Relaxed point defects in Al2Te3 (P21/c)

Each is one defect in a periodic cell, named by the atoms that it adds and removes. Nearby atoms may have rearranged, and its site needn't be the most stable one. Unless it was free, the lattice is the bulk crystal's, which may come from another functional.

One interstitial Se atom (Al32SeTe48, charge -2), loosely relaxed in r2SCAN+rVV10:
81
Lattice="14.4102 0 0.0385 7.2051 -12.8949 0.0192 7.2248 0 -14.2924" pbc="T T T"
Te 22.687 -10.941 -13.457
Te 18.66 -9.533 -12.785
Te 15.159 -7.518 -12.651
Te 10.728 -1.114 -12.69
Te 25.956 -9.392 -12.608
Te 22.172 -7.549 -12.554
Te 18.554 -0.987 -12.528
Te 14.774 -11.708 -12.36
Te 11.359 -5.298 -12.255
Te 22.063 -3.229 -12.346
Te 18.533 -5.269 -12.217
Te 14.891 -3.192 -12.202
Al 17.381 -11.649 -11.855
Al 24.624 -11.625 -11.929
Al 21.028 -10.089 -11.596
Al 13.917 -5.466 -11.539
Al 21.105 -5.447 -11.518
Se 20.763 -12.664 -11.378
Al 13.835 -9.435 -11.394
Al 17.523 -7.577 -11.391
Al 10.121 -7.527 -11.415
Al 11.7 -0.912 -10.213
Al 18.573 -1.097 -9.98
Al 7.834 -3.053 -9.851
Al 14.957 -11.862 -9.7
Al 18.563 -5.162 -9.556
Al 11.311 -5.121 -9.585
Al 14.97 -3.126 -9.639
Al 21.889 -12.102 -9.373
Te 24.548 -11.763 -9.246
Te 17.555 -11.689 -9.18
Te 21.188 -9.659 -9.025
Te 13.942 -9.65 -8.851
Te 13.875 -5.434 -8.871
Te 17.491 -7.386 -8.835
Te 10.183 -7.304 -8.846
Te 21.116 -5.272 -8.836
Te 10.256 -2.856 -8.767
Te 6.5 -1.064 -8.678
Te 17.411 -3.022 -8.543
Te 13.692 -1.344 -8.181
Te 11.406 -9.884 -5.751
Te 18.69 -9.862 -5.694
Te 15.121 -11.797 -5.605
Te 22.304 -11.793 -5.537
Te 7.739 -7.514 -5.313
Te 14.978 -7.491 -5.32
Te 11.42 -5.519 -5.328
Te 18.64 -5.542 -5.274
Te 15.038 -3.256 -5.15
Te 7.79 -3.184 -5.237
Te 11.346 -1.273 -5.168
Te 4.144 -1.199 -5.111
Al 17.522 -7.758 -4.579
Al 10.306 -7.738 -4.64
Al 13.795 -9.743 -4.541
Al 6.718 -0.972 -4.474
Al 13.919 -1.036 -4.5
Al 17.509 -11.845 -4.372
Al 21.03 -9.769 -4.391
Al 10.248 -11.8 -4.303
Al 11.384 -5.362 -2.773
Al 18.571 -5.405 -2.723
Al 7.779 -3.318 -2.686
Al 7.695 -7.414 -2.635
Al 14.875 -7.432 -2.636
Al 15.012 -3.355 -2.606
Al 11.34 -1.309 -2.502
Al 4.133 -1.27 -2.424
Te 13.663 -9.601 -2.011
Te 10.252 -7.639 -1.962
Te 6.601 -9.614 -1.884
Te 17.426 -7.681 -1.901
Te 10.212 -11.944 -1.755
Te 17.569 -11.929 -1.832
Te 13.898 -1.081 -1.803
Te 6.716 -1.044 -1.789
Te 6.526 -5.336 -1.484
Te 13.718 -5.362 -1.449
Te 2.975 -3.449 -1.425
Te 10.145 -3.423 -1.431

One interstitial Se atom (Al32SeTe48), loosely relaxed in r2SCAN+rVV10:
81
Lattice="14.4102 0 0.0385 7.2051 -12.8949 0.0192 7.2248 0 -14.2924" pbc="T T T"
Se 19.272 -6.463 -12.932
Te 18.723 -9.891 -12.822
Te 25.991 -9.678 -12.782
Te 15.171 -7.693 -12.783
Te 22.507 -7.836 -12.746
Te 15.003 -12.037 -12.429
Te 22.205 -3.459 -12.417
Te 11.419 -1.261 -12.375
Te 18.671 -1.054 -12.388
Te 22.224 -12.033 -12.341
Te 11.433 -5.463 -12.287
Te 17.473 -4.603 -12.247
Te 14.797 -3.175 -12.14
Al 17.556 -11.918 -11.699
Al 24.787 -11.746 -11.661
Al 21.243 -5.738 -11.739
Al 21.083 -9.763 -11.569
Al 13.944 -9.737 -11.599
Al 17.624 -7.744 -11.646
Al 13.999 -5.628 -11.575
Al 10.382 -7.766 -11.451
Al 7.764 -3.298 -9.905
Al 18.234 -5.167 -9.769
Al 11.35 -1.287 -9.82
Al 18.577 -1.217 -9.84
Al 14.92 -12.073 -9.748
Al 22.142 -12.034 -9.664
Al 11.331 -5.353 -9.617
Al 14.926 -3.193 -9.548
Te 17.509 -7.55 -9.098
Te 20.851 -5.491 -9.141
Te 17.475 -11.885 -9.027
Te 24.711 -11.823 -8.985
Te 13.859 -9.844 -9.047
Te 21.047 -9.808 -9.014
Te 10.192 -7.543 -8.91
Te 13.91 -5.552 -8.895
Te 6.553 -1.282 -8.657
Te 10.108 -3.262 -8.56
Te 13.665 -1.161 -8.476
Te 17.319 -3.096 -8.402
Te 11.495 -9.738 -5.671
Te 18.694 -9.735 -5.661
Te 15.12 -11.665 -5.622
Te 22.329 -11.641 -5.598
Te 7.775 -7.369 -5.302
Te 15.004 -7.399 -5.291
Te 11.468 -5.404 -5.317
Te 18.671 -5.4 -5.283
Te 7.798 -3.09 -5.246
Te 15.022 -3.061 -5.233
Te 4.17 -1.065 -5.202
Te 11.357 -1.07 -5.183
Al 10.337 -7.608 -4.616
Al 17.559 -7.61 -4.577
Al 6.737 -0.863 -4.529
Al 13.93 -0.846 -4.519
Al 13.862 -9.65 -4.427
Al 21.062 -9.633 -4.412
Al 10.267 -11.688 -4.348
Al 17.467 -11.684 -4.329
Al 11.44 -5.256 -2.766
Al 18.639 -5.247 -2.733
Al 7.821 -3.199 -2.701
Al 15.06 -3.179 -2.691
Al 7.75 -7.298 -2.62
Al 14.965 -7.308 -2.614
Al 4.154 -1.152 -2.529
Al 11.353 -1.138 -2.511
Te 6.666 -9.516 -1.904
Te 13.855 -9.509 -1.881
Te 10.311 -7.528 -1.944
Te 17.52 -7.52 -1.903
Te 10.231 -11.849 -1.8
Te 17.448 -11.828 -1.775
Te 6.722 -0.926 -1.847
Te 13.923 -0.922 -1.839
Te 6.585 -5.204 -1.476
Te 13.817 -5.192 -1.524
Te 3.007 -3.282 -1.465
Te 10.199 -3.278 -1.485

One interstitial Se atom (Al32SeTe48, charge +2), loosely relaxed in r2SCAN+rVV10:
81
Lattice="14.4102 0 0.0385 7.2051 -12.8949 0.0192 7.2248 0 -14.2924" pbc="T T T"
Se 15.321 -11.016 -13.075
Te 18.828 -9.49 -12.892
Te 25.878 -9.548 -12.886
Te 22.34 -7.627 -12.772
Te 15.146 -7.5 -12.814
Te 10.774 -0.985 -12.527
Te 22.297 -11.977 -12.422
Te 14.946 -3.149 -12.356
Te 7.584 -0.689 -12.37
Te 11.427 -5.305 -12.336
Te 18.887 -0.989 -12.318
Te 18.542 -5.29 -12.235
Te 22.442 -3.701 -12.005
Al 17.416 -11.39 -11.833
Al 13.872 -9.561 -11.758
Al 13.988 -5.441 -11.65
Al 24.839 -11.609 -11.627
Al 21.165 -9.683 -11.588
Al 10.288 -7.581 -11.528
Al 17.482 -7.625 -11.504
Al 20.989 -5.786 -11.436
Al 11.197 -1.179 -9.905
Al 14.824 -12.396 -9.804
Al 14.924 -3.17 -9.801
Al 22.096 -12.031 -9.741
Al 11.359 -5.273 -9.651
Al 18.606 -1.25 -9.694
Al 18.407 -5.336 -9.54
Al 7.802 -3.496 -9.46
Te 13.67 -10.151 -9.302
Te 17.322 -11.748 -9.192
Te 24.652 -11.853 -8.983
Te 21.012 -9.817 -9.049
Te 17.323 -7.594 -8.954
Te 10.202 -7.471 -8.98
Te 13.914 -5.486 -8.976
Te 20.949 -5.725 -8.773
Te 13.584 -1.168 -8.698
Te 17.271 -3.173 -8.505
Te 10.229 -3.177 -8.438
Te 6.503 -1.418 -8.411
Te 11.529 -9.658 -5.689
Te 18.706 -9.675 -5.672
Te 15.138 -11.592 -5.621
Te 22.349 -11.584 -5.632
Te 7.825 -7.302 -5.296
Te 15.008 -7.3 -5.275
Te 11.505 -5.329 -5.294
Te 18.701 -5.331 -5.305
Te 7.867 -3.014 -5.181
Te 15.019 -3.019 -5.245
Te 4.189 -1.022 -5.205
Te 11.377 -0.999 -5.18
Al 10.381 -7.537 -4.599
Al 17.571 -7.537 -4.601
Al 13.953 -0.785 -4.559
Al 6.758 -0.789 -4.509
Al 10.299 -11.624 -4.391
Al 13.89 -9.569 -4.432
Al 21.084 -9.564 -4.45
Al 17.486 -11.616 -4.327
Al 18.655 -5.18 -2.756
Al 11.444 -5.173 -2.743
Al 15.031 -3.127 -2.698
Al 7.762 -7.224 -2.623
Al 14.967 -7.22 -2.598
Al 7.858 -3.116 -2.634
Al 4.16 -1.088 -2.535
Al 11.359 -1.079 -2.51
Te 6.639 -9.436 -1.944
Te 13.895 -9.448 -1.884
Te 10.32 -7.446 -1.922
Te 17.531 -7.443 -1.924
Te 13.94 -0.835 -1.88
Te 10.282 -11.754 -1.838
Te 17.448 -11.772 -1.772
Te 6.717 -0.85 -1.828
Te 6.582 -5.135 -1.486
Te 13.798 -5.125 -1.454
Te 2.988 -3.226 -1.501
Te 10.234 -3.21 -1.41

One interstitial Se atom (Al32SeTe48, charge -1, atomic moments summing to 0.5 μB), loosely relaxed in r2SCAN+rVV10:
81
Lattice="14.4102 0 0.0385 7.2051 -12.8949 0.0192 7.2248 0 -14.2924" pbc="T T T"
Se 19.122 -6.347 -12.988
Te 18.713 -9.827 -12.782
Te 25.953 -9.722 -12.77
Te 15.17 -7.767 -12.824
Te 22.446 -7.816 -12.729
Te 14.973 -12.037 -12.39
Te 11.448 -5.566 -12.361
Te 22.149 -3.456 -12.431
Te 14.237 -3.017 -12.426
Te 11.286 -1.205 -12.408
Te 22.216 -12.027 -12.341
Te 18.683 -1.094 -12.322
Al 21.092 -5.721 -11.8
Te 17.024 -4.495 -11.835
Al 17.524 -11.837 -11.67
Al 14.133 -5.569 -11.731
Al 24.777 -11.791 -11.638
Al 21.073 -9.758 -11.552
Al 13.906 -9.747 -11.584
Al 17.601 -7.645 -11.633
Al 10.335 -7.782 -11.469
Al 7.799 -3.33 -9.923
Al 15.173 -3.28 -9.948
Al 11.41 -1.298 -9.849
Al 18.614 -1.242 -9.762
Al 14.957 -12.088 -9.716
Al 22.15 -12.082 -9.657
Al 11.422 -5.381 -9.714
Al 18.261 -5.156 -9.602
Te 20.902 -5.53 -9.156
Te 17.548 -7.586 -9.066
Te 14 -5.529 -9.062
Te 17.521 -11.91 -9.001
Te 24.726 -11.828 -8.972
Te 13.883 -9.86 -9.03
Te 21.075 -9.848 -8.996
Te 10.267 -7.549 -8.924
Te 10.167 -3.304 -8.632
Te 6.615 -1.312 -8.63
Te 13.785 -1.323 -8.629
Te 17.339 -3.04 -8.279
Te 11.504 -9.731 -5.668
Te 18.696 -9.731 -5.671
Te 15.128 -11.658 -5.604
Te 22.344 -11.664 -5.609
Te 7.792 -7.373 -5.333
Te 15.012 -7.381 -5.289
Te 11.476 -5.381 -5.282
Te 18.688 -5.398 -5.28
Te 7.841 -3.068 -5.19
Te 15.026 -3.075 -5.208
Te 4.191 -1.06 -5.165
Te 11.379 -1.076 -5.184
Al 10.35 -7.596 -4.615
Al 17.569 -7.605 -4.573
Al 13.946 -0.855 -4.508
Al 6.755 -0.85 -4.485
Al 13.872 -9.635 -4.422
Al 21.076 -9.639 -4.445
Al 10.277 -11.68 -4.335
Al 17.487 -11.689 -4.331
Al 7.758 -7.305 -2.65
Al 11.44 -5.251 -2.725
Al 18.648 -5.238 -2.729
Al 15.066 -3.178 -2.667
Al 14.972 -7.298 -2.608
Al 7.856 -3.185 -2.639
Al 11.358 -1.166 -2.502
Al 4.165 -1.133 -2.493
Te 6.664 -9.522 -1.937
Te 13.862 -9.5 -1.875
Te 10.312 -7.538 -1.949
Te 17.529 -7.515 -1.9
Te 10.239 -11.825 -1.783
Te 17.46 -11.844 -1.779
Te 6.734 -0.908 -1.808
Te 13.928 -0.916 -1.827
Te 6.598 -5.225 -1.49
Te 13.828 -5.197 -1.496
Te 3.02 -3.277 -1.448
Te 10.222 -3.285 -1.387

One interstitial Se atom (Al32SeTe48, charge +1, atomic moments summing to 0.6 μB), loosely relaxed in r2SCAN+rVV10:
81
Lattice="14.4102 0 0.0385 7.2051 -12.8949 0.0192 7.2248 0 -14.2924" pbc="T T T"
Se 15.401 -10.996 -13.103
Te 25.89 -9.619 -12.858
Te 18.805 -9.459 -12.84
Te 15.137 -7.484 -12.8
Te 22.355 -7.65 -12.747
Te 11.316 -0.949 -12.569
Te 22.198 -11.949 -12.375
Te 7.462 -0.552 -12.422
Te 11.414 -5.338 -12.346
Te 14.969 -3.179 -12.311
Te 18.536 -1.136 -12.323
Te 18.569 -5.291 -12.218
Te 22.42 -3.618 -12.074
Al 17.503 -11.537 -11.901
Al 13.912 -9.592 -11.768
Al 24.756 -11.689 -11.648
Al 13.962 -5.45 -11.628
Al 21.118 -9.656 -11.539
Al 10.313 -7.629 -11.523
Al 17.468 -7.607 -11.478
Al 21.056 -5.735 -11.459
Al 11.335 -1.158 -9.987
Al 14.827 -12.423 -9.91
Al 14.94 -3.178 -9.753
Al 22.099 -12.011 -9.691
Al 11.333 -5.261 -9.662
Al 18.536 -1.255 -9.723
Al 18.443 -5.32 -9.529
Al 7.807 -3.43 -9.543
Te 17.331 -11.8 -9.252
Te 13.746 -10.151 -9.309
Te 24.668 -11.823 -8.984
Te 21.011 -9.796 -8.997
Te 10.214 -7.473 -8.974
Te 13.883 -5.486 -8.959
Te 17.33 -7.561 -8.927
Te 20.996 -5.673 -8.793
Te 13.64 -1.169 -8.615
Te 17.279 -3.191 -8.457
Te 10.245 -3.126 -8.522
Te 6.473 -1.398 -8.473
Te 11.522 -9.658 -5.693
Te 18.689 -9.675 -5.667
Te 15.128 -11.593 -5.635
Te 22.343 -11.589 -5.612
Te 7.816 -7.305 -5.299
Te 15.002 -7.303 -5.265
Te 11.488 -5.329 -5.295
Te 18.694 -5.335 -5.287
Te 7.861 -3.012 -5.204
Te 15.011 -3.026 -5.211
Te 4.182 -1.023 -5.2
Te 11.369 -1.003 -5.179
Al 10.371 -7.54 -4.597
Al 17.563 -7.54 -4.581
Al 6.753 -0.791 -4.52
Al 13.943 -0.789 -4.539
Al 10.299 -11.624 -4.384
Al 13.882 -9.576 -4.432
Al 21.07 -9.564 -4.446
Al 17.47 -11.622 -4.329
Al 11.436 -5.178 -2.744
Al 18.635 -5.171 -2.738
Al 7.848 -3.119 -2.657
Al 15.026 -3.127 -2.665
Al 7.747 -7.221 -2.625
Al 14.953 -7.227 -2.588
Al 4.157 -1.089 -2.526
Al 11.348 -1.08 -2.507
Te 13.876 -9.455 -1.884
Te 6.617 -9.426 -1.942
Te 10.305 -7.448 -1.922
Te 17.514 -7.439 -1.904
Te 13.926 -0.835 -1.865
Te 10.284 -11.753 -1.834
Te 17.435 -11.773 -1.774
Te 6.721 -0.852 -1.84
Te 6.576 -5.13 -1.485
Te 2.985 -3.215 -1.467
Te 13.783 -5.135 -1.443
Te 10.219 -3.217 -1.42
